Relaxed point defects in Cd4SSeTe2 (R3m)

Each is one defect in a periodic cell, named by the atoms that it adds and removes. Nearby atoms may have rearranged, and its site needn't be the most stable one. Unless it was free, the lattice is the bulk crystal's, which may come from another functional.

One interstitial Te atom (Cd28S7Se7Te15, charge -2), loosely relaxed in r2SCAN+rVV10:
57
Lattice="-11.0357 -3.8229 0 -8.8285 7.6457 0 -2.2071 -1.2743 -14.4407" pbc="T T T"
Cd -10.981 -1.358 -14.365
Cd -8.723 2.508 -14.419
Cd -6.394 -1.652 -14.151
Te -13.96 4.02 -12.338
S -15.362 -1.324 -11.963
S -2.397 -1.237 -12.026
S -11.595 1.511 -12.05
S -8.625 3.003 -11.962
S -10.95 -1.727 -11.898
S -17.782 2.542 -11.915
S -7.161 -0.709 -11.805
Cd -4.683 -0.059 -11.354
Cd -11.223 -4.126 -11.317
Cd -13.074 -0.342 -11.296
Cd -17.416 0.053 -11.294
Cd -9.361 0.522 -11.321
Cd -11.125 3.889 -11.32
Cd -16.329 4.448 -11.048
Se -4.519 0.021 -8.688
Se -13.377 0.058 -8.657
Se -11.16 -3.82 -8.626
Se -9.012 0.097 -8.64
Se -6.653 3.824 -8.642
Se -11.147 3.9 -8.645
Se -15.696 3.904 -8.519
Cd -13.359 -2.491 -7.898
Cd -6.743 1.268 -7.875
Cd -13.4 5.126 -7.911
Cd -8.882 5.097 -7.899
Cd -9.058 -2.415 -7.752
Cd -15.56 1.329 -7.79
Cd -11.193 1.36 -7.835
Te -13.284 -2.434 -5.095
Te -6.58 1.261 -5.05
Te -8.751 5.035 -5.105
Te -13.275 5.077 -5.091
Te -15.467 1.266 -4.961
Te -11.079 1.32 -5.005
Te -8.865 -2.479 -4.946
Cd -10.978 6.421 -4.246
Cd -6.575 -1.263 -3.875
Cd -11.093 -1.216 -3.875
Cd -8.798 2.507 -3.928
Cd -17.682 2.593 -3.916
Cd -13.272 2.581 -3.854
Cd -4.433 2.548 -3.781
Te -10.986 6.285 -1.526
Te -8.708 2.442 -1.171
Te -11.005 -1.31 -1.103
Te -6.517 -1.27 -1.089
Te -17.646 2.512 -1.136
Te -13.227 2.511 -1.076
Te -4.391 2.28 -1.007
Cd -13.276 -0.072 -0.068
Cd -10.898 3.757 -0.062
Cd -8.941 7.534 -0.125
Cd -15.452 3.83 -0.004

One interstitial Te atom (Cd28S7Se7Te15, charge -1, atomic moments summing to 0.6 μB), loosely relaxed in r2SCAN+rVV10:
57
Lattice="-11.0357 -3.8229 0 -8.8285 7.6457 0 -2.2071 -1.2743 -14.4407" pbc="T T T"
Cd -6.56 -1.378 -14.374
Cd -13.087 2.5 -14.411
S -11.883 1.58 -12.137
S -10.988 -1.575 -11.976
S -8.655 2.751 -12.003
Te -13.682 4.024 -12.038
S -11.046 6.428 -11.975
S -15.441 -1.417 -11.942
S -7.052 -0.928 -11.918
S -17.77 2.465 -11.936
Cd -4.589 -0.206 -11.354
Cd -9.309 0.316 -11.367
Cd -11.09 -3.982 -11.273
Cd -13.214 -0.347 -11.277
Cd -17.498 -0.037 -11.261
Cd -10.851 3.893 -11.234
Cd -16.204 4.229 -11.042
Se -4.523 -0.019 -8.703
Se -9.003 0.061 -8.698
Se -11.144 -3.806 -8.612
Se -13.388 0.022 -8.646
Se -6.692 3.827 -8.62
Se -11.099 3.863 -8.6
Se -15.695 3.891 -8.472
Cd -13.375 -2.532 -7.886
Cd -6.744 1.252 -7.923
Cd -13.371 5.093 -7.905
Cd -15.567 1.309 -7.79
Cd -11.186 1.308 -7.844
Cd -8.889 5.127 -7.812
Cd -9.049 -2.421 -7.719
Te -13.288 -2.47 -5.083
Te -6.594 1.255 -5.109
Te -13.257 5.092 -5.072
Te -15.459 1.331 -4.969
Te -11.099 1.315 -5.025
Te -8.827 5.119 -5.025
Te -8.893 -2.467 -4.928
Cd -8.802 2.528 -4.047
Cd -11.056 6.454 -4.042
Cd -6.591 -1.26 -3.928
Cd -11.123 -1.206 -3.874
Cd -17.686 2.604 -3.914
Cd -4.454 2.587 -3.916
Cd -13.25 2.607 -3.825
Te -8.747 2.496 -1.284
Te -11.039 6.341 -1.305
Te -11.049 -1.284 -1.103
Te -6.59 -1.281 -1.14
Te -4.405 2.457 -1.134
Te -17.654 2.561 -1.13
Te -13.185 2.56 -1.03
Cd -6.596 3.809 -0.082
Cd -8.888 7.602 -0.06
Cd -13.277 -0.024 -0.032
Cd -8.814 0.002 -0.04
Cd -15.438 3.837 -0.022

S in place of one Cd atom (Cd27S8Se7Te14, charge +2), loosely relaxed in r2SCAN+rVV10:
56
Lattice="-11.0357 -3.8229 0 -8.8285 7.6457 0 -2.2071 -1.2743 -14.4407" pbc="T T T"
Cd -11.066 -1.258 -14.423
Cd -6.633 -1.3 -14.4
Cd -15.437 -1.228 -14.412
Cd -8.816 2.541 -14.408
Cd -22.051 2.552 -14.413
Cd -17.671 2.551 -14.426
Cd -13.25 2.606 -14.414
S -15.454 -1.261 -11.889
S -11.043 -1.265 -11.901
S -6.613 -1.288 -11.882
S -8.825 2.548 -11.886
S -17.656 2.556 -11.901
S -13.245 2.556 -11.891
S -11.035 6.369 -11.89
Cd -11.029 -3.807 -11.314
Cd -17.661 0.017 -11.27
Cd -13.243 0.008 -11.273
Cd -8.825 -0.002 -11.296
Cd -4.414 0.013 -11.305
Cd -15.448 3.82 -11.261
Cd -11.035 3.82 -11.292
Se -10.999 -3.791 -8.641
Se -17.667 0.032 -8.599
Se -13.247 -0.017 -8.602
Se -8.817 -0.006 -8.636
Se -4.445 0.019 -8.631
Se -15.421 3.812 -8.592
Se -11.041 3.79 -8.621
Cd -13.24 -2.58 -7.976
Cd -8.862 5.134 -7.986
Cd -6.647 1.306 -7.854
Cd -13.213 5.121 -7.923
Cd -8.782 -2.528 -7.838
Cd -11.018 1.24 -7.848
Cd -15.442 1.273 -7.816
Te -13.221 -2.681 -5.014
Te -8.685 -2.625 -5.004
Te -11.13 1.15 -5.015
Te -15.402 1.201 -4.977
Te -6.717 1.419 -5.018
Te -8.945 5.134 -5.044
Te -13.213 5.203 -5.003
S -10.981 6.404 -4.123
Cd -10.882 -1.379 -3.835
Cd -6.637 -1.093 -3.826
Cd -17.615 2.49 -3.849
Cd -9.012 2.491 -3.81
Cd -4.467 2.488 -3.778
Cd -13.229 2.584 -3.843
Te -11.052 -1.283 -1.077
Te -6.646 -1.264 -1.067
Te -17.663 2.527 -1.083
Te -13.24 2.584 -1.074
Te -8.847 2.573 -1.057
Te -11.029 6.414 -1.13
Te -4.391 2.532 -1.029

Cd in place of one S atom (Cd29S6Se7Te14, charge -2), loosely relaxed in r2SCAN+rVV10:
56
Lattice="-11.0357 -3.8229 0 -8.8285 7.6457 0 -2.2071 -1.2743 -14.4407" pbc="T T T"
Cd -8.839 2.749 -14.42
Cd -13.291 -4.324 -13.515
S -15.575 -1.113 -11.954
S -6.789 -1.36 -11.949
S -11.063 -1.152 -11.944
Cd -4.543 0.031 -11.868
S -13.231 2.43 -11.91
S -8.759 2.472 -11.887
S -17.539 2.606 -11.936
Cd -11.04 -3.828 -11.702
Cd -13.319 -0.059 -11.271
Cd -8.865 -0.03 -11.268
Cd -17.719 0.125 -11.256
Cd -15.356 3.798 -11.267
Cd -10.996 3.511 -11.066
Cd -11.155 6.159 -10.925
Se -4.336 -0.122 -8.866
Se -11.04 -3.894 -8.789
Se -13.253 -0.115 -8.58
Se -8.766 -0.131 -8.592
Se -15.384 3.742 -8.59
Se -6.618 3.769 -8.588
Se -10.987 3.527 -8.339
Cd -6.509 1.168 -7.901
Cd -13.24 -2.69 -7.832
Cd -8.832 -2.7 -7.849
Cd -15.435 1.203 -7.759
Cd -13.145 5.043 -7.835
Cd -8.851 5.074 -7.826
Cd -10.995 0.992 -7.648
Te -6.583 1.273 -5.053
Te -8.802 -2.657 -5.006
Te -13.271 -2.638 -4.994
Te -13.195 5.135 -4.981
Te -8.819 5.167 -4.963
Te -11.014 1.195 -4.861
Te -15.514 1.289 -4.914
Cd -11.023 -1.4 -3.927
Cd -6.636 -1.274 -3.931
Cd -4.384 2.545 -3.852
Cd -13.248 2.566 -3.93
Cd -8.78 2.591 -3.942
Cd -11.019 6.339 -3.659
Cd -17.691 2.536 -3.612
Te -11.057 -1.166 -1.162
Te -6.651 -1.228 -1.134
Te -4.449 2.622 -1.053
Te -13.229 2.717 -1.133
Te -8.799 2.668 -1.135
Te -10.794 6.613 -0.901
Te -17.955 2.814 -0.847
Cd -4.395 -0.02 -0.045
Cd -8.852 0.122 -0.038
Cd -13.241 0.157 -0.047
Cd -15.519 3.837 -0.027
Cd -10.997 3.999 0.001

Cd in place of one S atom (Cd29S6Se7Te14, charge -4), relaxed in r2SCAN+rVV10:
56
Lattice="-11.0357 -3.8229 0 -8.8285 7.6457 0 -2.2071 -1.2743 -14.4407" pbc="T T T"
Cd -11.111 6.344 -13.186
S -6.74 -1.377 -11.953
S -15.571 -1.151 -11.991
S -11.047 -1.138 -11.979
S -13.341 2.409 -11.981
S -8.686 2.405 -11.98
S -17.63 2.586 -12.001
Cd -10.996 3.838 -11.821
Cd -4.378 -0.007 -11.731
Cd -11.159 -3.785 -11.603
Cd -13.328 -0.062 -11.335
Cd -8.82 -0.056 -11.276
Cd -17.726 0.096 -11.332
Cd -15.445 3.758 -11.341
Cd -11.054 6.293 -10.373
Se -10.829 -3.687 -8.651
Se -4.518 0.1 -8.728
Se -10.999 3.691 -8.727
Se -15.339 3.813 -8.652
Se -13.26 -0.081 -8.648
Se -8.807 0.002 -8.596
Se -17.705 0.085 -8.645
Cd -13.109 5.168 -8.005
Cd -13.206 -2.668 -7.931
Cd -15.43 1.264 -7.884
Cd -8.92 5.215 -7.94
Cd -11.053 1.224 -7.809
Cd -6.643 1.362 -7.812
Cd -8.666 -2.522 -7.723
Te -13.162 -2.549 -5.052
Te -13.227 5.137 -5.121
Te -8.826 5.157 -5.059
Te -11.011 1.201 -4.966
Te -15.48 1.285 -5.036
Te -6.637 1.316 -4.96
Te -8.827 -2.549 -4.898
Cd -13.227 2.583 -4.014
Cd -6.583 -1.264 -3.898
Cd -4.336 2.537 -3.945
Cd -8.859 2.633 -3.895
Cd -17.65 2.526 -3.757
Cd -11.059 6.381 -3.837
Cd -11.033 -1.266 -3.665
Te -13.255 2.54 -1.207
Te -6.613 -1.299 -1.106
Te -4.408 2.533 -1.14
Te -8.851 2.558 -1.097
Te -10.842 6.49 -1.079
Te -17.93 2.663 -1.004
Te -11.042 -1.597 -0.918
Cd -13.153 -0.021 -0.072
Cd -8.918 -0.036 -0.07
Cd -15.543 3.718 -0.09
Cd -11.094 3.932 -0.056
Cd -6.59 3.906 -0.057
Cd -4.337 -0.067 -0.031

Cd in place of one Se atom (Cd29S7Se6Te14, charge +2), relaxed in r2SCAN+rVV10:
56
Lattice="-11.0357 -3.8229 0 -8.8285 7.6457 0 -2.2071 -1.2743 -14.4407" pbc="T T T"
Cd -8.831 2.555 -14.414
S -15.454 -1.301 -11.916
S -11.058 -1.26 -11.917
S -6.631 -1.291 -11.883
S -17.647 2.549 -11.884
S -8.829 2.547 -11.888
S -13.256 2.562 -11.882
S -11.017 6.375 -11.913
Cd -15.454 3.826 -11.703
Cd -11.037 -3.782 -11.319
Cd -17.637 -0.027 -11.321
Cd -13.279 -0.011 -11.324
Cd -8.866 0.002 -11.321
Cd -4.386 -0.02 -11.328
Cd -11.018 3.854 -11.311
Se -11.085 -3.848 -8.659
Se -13.207 0.004 -8.665
Se -8.83 0.023 -8.663
Se -4.454 0.043 -8.668
Se -10.971 3.797 -8.653
Se -6.631 3.794 -8.661
Cd -13.273 -2.537 -7.84
Cd -11.027 1.281 -7.787
Cd -6.652 1.27 -7.776
Cd -8.784 5.096 -7.786
Cd -9.166 -2.371 -7.702
Cd -15.444 0.923 -7.702
Cd -12.858 5.31 -7.699
Cd -15.438 3.84 -7.139
Te -13.255 -2.547 -5.027
Te -11.007 1.252 -4.993
Te -6.641 1.307 -4.986
Te -8.866 5.087 -4.992
Te -8.826 -2.563 -4.923
Te -15.449 1.264 -4.918
Te -13.257 5.091 -4.929
Cd -11.095 -1.263 -3.847
Cd -6.63 -1.196 -3.837
Cd -17.716 2.501 -3.846
Cd -13.178 2.508 -3.844
Cd -4.41 2.48 -3.833
Cd -8.842 2.564 -3.847
Cd -11.001 6.425 -3.835
Te -11.022 -1.293 -1.083
Te -6.612 -1.289 -1.058
Te -17.678 2.537 -1.074
Te -8.809 2.539 -1.073
Te -13.236 2.552 -1.066
Te -4.41 2.58 -1.065
Te -11.061 6.362 -1.06
Cd -13.209 0.001 -0.005
Cd -8.822 -0.005 -0.007
Cd -4.425 0.046 -0.002
Cd -15.47 3.799 -0.006
Cd -11.003 3.806 0
Cd -8.845 7.637 -0.003

Cd in place of one Se atom (Cd29S7Se6Te14, charge -2), relaxed in r2SCAN+rVV10:
56
Lattice="-11.0357 -3.8229 0 -8.8285 7.6457 0 -2.2071 -1.2743 -14.4407" pbc="T T T"
Cd -6.627 -1.376 -14.429
Cd -10.991 -1.302 -14.399
Cd -17.686 2.518 -14.289
Cd -13.24 2.531 -14.251
S -6.626 -0.877 -11.966
S -8.831 2.666 -11.965
S -11.169 6.4 -11.952
S -11.012 -1.309 -11.872
S -15.388 -1.105 -11.923
S -17.748 2.569 -11.816
S -13.214 2.586 -11.773
Cd -11.142 -3.943 -11.288
Cd -8.899 0.186 -11.251
Cd -11.055 3.835 -11.263
Cd -17.67 0.096 -11.244
Cd -13.14 0.095 -11.24
Cd -4.392 0.24 -11.232
Cd -15.359 4.915 -10.188
Cd -8.987 -2.627 -8.806
Se -11.284 -3.91 -8.624
Se -13.189 -0.037 -8.571
Se -8.98 0.097 -8.602
Se -4.414 0.062 -8.583
Se -6.571 3.684 -8.587
Se -10.845 3.875 -8.617
Cd -13.23 4.965 -8.288
Cd -6.69 1.162 -7.8
Cd -8.653 5.091 -7.754
Cd -13.317 -2.513 -7.689
Cd -11.109 1.404 -7.736
Cd -15.657 3.64 -7.703
Cd -15.409 1.022 -7.584
Te -8.752 -2.64 -5.36
Te -13.237 5.02 -5.203
Te -13.175 -2.654 -4.882
Te -6.593 1.145 -4.949
Te -11.042 1.213 -4.918
Te -8.782 5.03 -4.934
Te -15.426 1.038 -4.723
Cd -6.637 -1.474 -3.956
Cd -10.844 -1.407 -3.977
Cd -17.602 2.605 -3.96
Cd -8.781 2.465 -3.869
Cd -13.259 2.571 -3.878
Cd -11.094 6.206 -3.911
Cd -4.384 2.315 -3.714
Te -6.625 -1.352 -1.129
Te -10.997 -1.265 -1.147
Te -8.852 2.528 -1.061
Te -17.669 2.592 -1.142
Te -13.245 2.618 -1.058
Te -11.036 6.292 -1.097
Te -4.383 2.5 -0.957
Cd -6.63 3.864 -0.051
Cd -0.035 0.016 -0.03
Cd -13.183 0.052 -0.012

Cd in place of one Se atom (Cd29S7Se6Te14, charge +1, atomic moments summing to 0.4 μB), relaxed in r2SCAN+rVV10:
56
Lattice="-11.0357 -3.8229 0 -8.8285 7.6457 0 -2.2071 -1.2743 -14.4407" pbc="T T T"
Cd -13.242 -5.088 -14.429
Cd -11.021 -1.264 -14.425
Cd -6.61 -1.252 -14.42
Cd -17.637 2.568 -14.379
Cd -13.223 2.558 -14.418
Cd -8.81 2.553 -14.412
S -15.444 -1.281 -11.91
S -11.045 -1.268 -11.89
S -6.618 -1.275 -11.863
S -8.802 2.534 -11.884
S -13.228 2.553 -11.865
S -11.023 6.367 -11.898
S -17.612 2.572 -11.821
Cd -15.394 3.85 -11.474
Cd -11.042 -3.796 -11.269
Cd -17.628 -0.015 -11.28
Cd -13.26 -0.015 -11.281
Cd -4.381 0.004 -11.269
Cd -10.988 3.84 -11.266
Cd -8.851 0.002 -11.248
Se -11.221 -3.871 -8.627
Se -8.87 -0.1 -8.594
Se -13.258 0.037 -8.62
Se -4.473 0.035 -8.626
Se -6.695 3.73 -8.626
Se -10.913 3.758 -8.627
Cd -15.502 3.81 -8.33
Cd -13.048 5.133 -7.923
Cd -13.348 -2.512 -7.783
Cd -6.708 1.191 -7.75
Cd -11.03 1.254 -7.757
Cd -9.162 -2.582 -7.684
Cd -8.807 5.098 -7.729
Cd -15.538 0.839 -7.615
Te -13.234 5.134 -5.067
Te -13.228 -2.522 -4.977
Te -11.014 1.284 -4.957
Te -6.603 1.319 -4.953
Te -8.796 -2.522 -4.916
Te -15.43 1.352 -4.907
Te -8.836 5.122 -4.933
Cd -6.556 -1.225 -3.86
Cd -13.169 2.638 -3.869
Cd -4.38 2.583 -3.856
Cd -11.06 6.403 -3.869
Cd -11.029 -1.253 -3.847
Cd -17.688 2.579 -3.818
Cd -8.818 2.573 -3.847
Te -11.022 -1.27 -1.065
Te -6.606 -1.273 -1.061
Te -13.237 2.575 -1.07
Te -8.813 2.559 -1.056
Te -4.399 2.564 -1.066
Te -11.033 6.375 -1.071
Te -17.636 2.56 -1.028
Cd -13.222 0.023 -0.002

Cd in place of one Se atom (Cd29S7Se6Te14, charge -1, atomic moments summing to 0.5 μB), relaxed in r2SCAN+rVV10:
56
Lattice="-11.0357 -3.8229 0 -8.8285 7.6457 0 -2.2071 -1.2743 -14.4407" pbc="T T T"
Cd -10.998 -1.3 -14.41
Cd -6.629 -1.332 -14.439
Cd -15.476 -1.166 -14.431
Cd -11.117 6.343 -14.422
Cd -17.692 2.553 -14.247
S -10.995 -1.333 -11.883
S -15.409 -1.116 -11.907
S -6.532 -1.114 -11.935
S -13.042 2.536 -11.944
S -8.744 2.49 -11.93
S -11.119 6.359 -11.893
S -17.691 2.558 -11.768
Cd -11.066 -3.912 -11.255
Cd -4.392 0.215 -11.267
Cd -10.863 3.794 -11.26
Cd -13.142 0.02 -11.244
Cd -8.809 -0.031 -11.227
Cd -17.682 0.077 -11.236
Cd -14.33 4.466 -10.714
Se -11.174 -3.872 -8.595
Se -13.163 -0.036 -8.597
Se -8.912 0.008 -8.585
Se -4.407 0.166 -8.612
Se -6.647 3.682 -8.586
Se -10.865 3.839 -8.609
Cd -15.659 3.654 -8.356
Cd -13.164 5.162 -8.243
Cd -9.022 -2.535 -7.791
Cd -11.051 1.346 -7.762
Cd -13.244 -2.512 -7.708
Cd -15.451 1.041 -7.743
Cd -6.696 1.185 -7.749
Cd -8.703 5.103 -7.731
Te -13.378 5.034 -5.314
Te -13.295 -2.578 -4.908
Te -8.953 -2.557 -4.922
Te -15.531 1.188 -4.895
Te -11.126 1.244 -4.94
Te -6.654 1.206 -4.931
Te -8.881 5.038 -4.925
Cd -11.208 6.261 -4.035
Cd -6.648 -1.381 -3.923
Cd -8.879 2.47 -3.866
Cd -13.34 2.602 -3.94
Cd -11.111 -1.28 -3.764
Cd -17.723 2.539 -3.843
Cd -4.469 2.49 -3.783
Te -11.075 6.348 -1.207
Te -6.623 -1.338 -1.109
Te -8.856 2.518 -1.074
Te -13.313 2.635 -1.122
Te -11.069 -1.262 -0.984
Te -4.413 2.525 -1.011
Te -17.683 2.576 -1.042
Cd -11.066 3.846 -0.009
Cd -6.645 3.827 -0.015

Cd in place of one Te atom (Cd29S7Se7Te13, charge +4), relaxed in r2SCAN+rVV10:
56
Lattice="-11.0357 -3.8229 0 -8.8285 7.6457 0 -2.2071 -1.2743 -14.4407" pbc="T T T"
Cd -11.057 -1.453 -14.371
Cd -15.444 -1.253 -14.378
Cd -6.621 -1.243 -14.367
Cd -17.736 2.444 -14.409
Cd -8.781 2.537 -14.393
Cd -11.09 6.298 -14.352
Cd -13.132 2.449 -14.337
S -15.448 -1.322 -11.853
S -11.033 -1.341 -11.867
S -17.677 2.488 -11.901
S -8.81 2.493 -11.882
S -6.604 -1.327 -11.846
S -13.24 2.502 -11.834
S -11.052 6.319 -11.828
Cd -4.413 -0.021 -11.499
Cd -11.03 -3.869 -11.3
Cd -13.217 -0.053 -11.315
Cd -17.666 -0.038 -11.297
Cd -8.835 -0.045 -11.34
Cd -15.487 3.738 -11.326
Cd -10.999 3.742 -11.312
Se -13.252 -0.041 -8.653
Se -8.891 -0.042 -8.677
Se -10.948 -3.88 -8.641
Se -17.637 0.009 -8.638
Se -4.407 -0.013 -8.589
Se -15.491 3.771 -8.642
Se -10.978 3.779 -8.629
Cd -13.236 4.987 -8.493
Cd -6.81 1.331 -7.99
Cd -13.031 -2.529 -7.933
Cd -8.807 -2.524 -7.859
Cd -15.415 1.23 -7.883
Cd -11.076 1.236 -7.919
Cd -8.799 5.087 -7.876
Cd -4.462 0.163 -5.981
Te -11.025 1.275 -5.068
Te -15.448 1.365 -5.06
Te -8.797 -2.645 -5.03
Te -13.203 -2.478 -4.971
Te -6.754 1.355 -5.002
Te -8.83 5.029 -5.038
Cd -10.782 -1.164 -3.773
Cd -17.67 2.482 -3.815
Cd -4.489 2.719 -3.794
Cd -7.111 -1.038 -3.618
Cd -13.229 2.022 -3.634
Cd -9.135 2.689 -3.628
Cd -10.477 6.634 -3.593
Te -11.091 -1.359 -1.054
Te -17.734 2.504 -1.069
Te -4.385 2.531 -1.06
Te -6.56 -1.355 -0.997
Te -8.753 2.405 -0.959
Te -13.218 2.581 -0.989
Te -11.096 6.273 -0.993

Cd in place of one Te atom (Cd29S7Se7Te13, charge -2), relaxed in r2SCAN+rVV10:
56
Lattice="-11.0357 -3.8229 0 -8.8285 7.6457 0 -2.2071 -1.2743 -14.4407" pbc="T T T"
Cd -13.109 -5.035 -14.422
Cd -11.043 -1.204 -14.422
Cd -17.629 2.598 -14.416
Cd -13.248 2.553 -14.385
S -15.455 -1.208 -12.007
S -8.801 2.531 -11.971
S -11.057 -1.254 -11.879
S -6.644 -1.271 -11.942
S -17.695 2.536 -11.886
S -13.235 2.545 -11.851
S -11.011 6.388 -11.891
Cd -4.424 0.072 -11.398
Cd -15.479 3.827 -11.289
Cd -10.995 3.821 -11.283
Cd -11.042 -3.8 -11.227
Cd -17.648 -0.009 -11.242
Cd -13.267 0.004 -11.205
Cd -8.833 0.012 -11.235
Se -4.432 0.088 -8.796
Se -11.068 3.814 -8.651
Se -11.065 -3.84 -8.585
Se -13.261 -0.028 -8.552
Se -8.869 0.018 -8.574
Se -15.534 3.76 -8.65
Se -6.624 3.78 -8.582
Cd -13.352 5.123 -7.87
Cd -8.847 -2.551 -7.76
Cd -8.863 5.069 -7.791
Cd -13.294 -2.584 -7.706
Cd -6.599 1.229 -7.716
Cd -11.071 1.306 -7.694
Cd -15.48 1.247 -7.642
Cd -4.227 -1.631 -5.409
Te -9.14 -2.474 -4.967
Te -8.545 4.826 -4.998
Te -13.266 -2.922 -4.892
Te -6.493 0.775 -4.914
Te -15.152 1.384 -4.865
Te -11.342 1.587 -4.889
Cd -4.431 2.536 -4.142
Cd -11.377 -1.054 -3.976
Cd -8.751 2.182 -4.027
Cd -17.52 2.56 -4.008
Cd -6.558 -2.211 -3.9
Cd -13.154 3.734 -3.762
Cd -10.941 5.607 -3.705
Te -4.402 2.512 -1.236
Te -17.596 2.553 -1.152
Te -8.84 2.577 -1.174
Te -11.019 -1.238 -1.148
Te -6.681 -1.249 -1.116
Te -13.235 2.594 -1.11
Te -10.927 6.414 -0.958
Cd -13.267 0.017 -0.105
Cd -4.435 -0.015 -0.056
Cd -6.58 3.8 -0.084

Cd in place of one Te atom (Cd29S7Se7Te13, charge +3, atomic moments summing to 0.5 μB), relaxed in r2SCAN+rVV10:
56
Lattice="-11.0357 -3.8229 0 -8.8285 7.6457 0 -2.2071 -1.2743 -14.4407" pbc="T T T"
Cd -11.042 -1.383 -14.423
Cd -15.434 -1.293 -14.363
Cd -6.61 -1.232 -14.391
Cd -17.731 2.496 -14.399
Cd -13.147 2.5 -14.389
Cd -8.804 2.544 -14.388
Cd -11.084 6.345 -14.398
S -11.03 -1.322 -11.906
S -6.612 -1.3 -11.869
S -17.664 2.524 -11.886
S -13.231 2.526 -11.874
S -8.822 2.524 -11.875
S -11.054 6.343 -11.87
S -15.446 -1.319 -11.84
Cd -11.04 -3.851 -11.287
Cd -17.658 -0.017 -11.29
Cd -13.218 -0.03 -11.32
Cd -8.84 -0.024 -11.317
Cd -4.415 -0.029 -11.329
Cd -15.455 3.784 -11.311
Cd -11.02 3.79 -11.291
Se -13.243 0.006 -8.66
Se -8.855 0.005 -8.656
Se -11.002 -3.831 -8.627
Se -17.646 0.037 -8.63
Se -15.484 3.806 -8.628
Se -10.988 3.815 -8.611
Se -4.412 0.016 -8.528
Cd -13.238 5.013 -8.212
Cd -13.134 -2.499 -7.908
Cd -8.829 -2.504 -7.87
Cd -15.421 1.257 -7.867
Cd -11.056 1.264 -7.89
Cd -6.719 1.342 -7.937
Cd -8.799 5.127 -7.844
Cd -4.408 -0.673 -5.726
Te -8.814 -2.607 -5.04
Te -13.301 -2.485 -5.022
Te -11.044 1.282 -5.046
Te -6.576 1.311 -5.043
Te -15.468 1.425 -5.038
Te -8.857 4.992 -5.016
Cd -10.94 -1.247 -3.859
Cd -17.735 2.526 -3.827
Cd -8.902 2.507 -3.763
Cd -4.447 2.745 -3.827
Cd -10.75 6.505 -3.758
Cd -6.906 -1.147 -3.738
Cd -13.234 2.102 -3.629
Te -11.069 -1.319 -1.096
Te -17.715 2.522 -1.07
Te -4.397 2.561 -1.073
Te -11.087 6.314 -1.062
Te -6.56 -1.326 -1.05
Te -8.77 2.46 -1.029
Te -13.233 2.562 -0.961

Cd in place of one Te atom (Cd29S7Se7Te13, charge -1, atomic moments summing to 0.5 μB), relaxed in r2SCAN+rVV10:
56
Lattice="-11.0357 -3.8229 0 -8.8285 7.6457 0 -2.2071 -1.2743 -14.4407" pbc="T T T"
Cd -11.14 -1.211 -14.361
Cd -17.63 2.496 -14.373
Cd -13.271 2.508 -14.436
S -15.444 -1.224 -11.987
S -8.794 2.509 -11.97
S -6.616 -1.282 -11.92
S -17.68 2.5 -11.85
S -13.235 2.54 -11.904
S -11.013 6.364 -11.947
S -11.059 -1.274 -11.835
Cd -4.401 0.057 -11.394
Cd -15.465 3.81 -11.281
Cd -10.994 3.801 -11.339
Cd -11.042 -3.836 -11.231
Cd -17.646 -0.042 -11.23
Cd -13.262 0.013 -11.212
Cd -8.82 -0.01 -11.236
Se -4.377 0.074 -8.785
Se -10.987 3.793 -8.7
Se -11.01 -3.839 -8.577
Se -13.234 -0.002 -8.563
Se -8.839 0.015 -8.569
Se -15.458 3.793 -8.635
Se -6.593 3.764 -8.569
Cd -13.195 5.105 -7.936
Cd -13.24 -2.561 -7.769
Cd -8.816 5.072 -7.801
Cd -8.788 -2.544 -7.75
Cd -6.565 1.21 -7.743
Cd -15.454 1.269 -7.707
Cd -11.04 1.302 -7.699
Cd -4.433 -1.652 -5.428
Te -8.655 4.809 -4.985
Te -13.216 -2.766 -4.941
Te -9.028 -2.415 -4.93
Te -6.444 0.795 -4.909
Te -15.267 1.393 -4.904
Te -11.348 1.639 -4.896
Cd -4.403 2.556 -4.061
Cd -11.283 -0.998 -3.952
Cd -8.75 2.159 -3.984
Cd -17.632 2.585 -4.019
Cd -13.453 3.571 -3.875
Cd -10.971 5.939 -3.872
Cd -6.574 -2.046 -3.596
Te -17.614 2.533 -1.167
Te -8.835 2.537 -1.159
Te -4.406 2.507 -1.204
Te -13.253 2.562 -1.162
Te -11.054 -1.27 -1.138
Te -10.994 6.347 -1.069
Te -6.702 -1.268 -0.898
Cd -13.274 0.021 -0.077
Cd -6.593 3.793 -0.075
Cd -4.395 -0.006 -0.021
Cd -19.792 3.82 -0.04
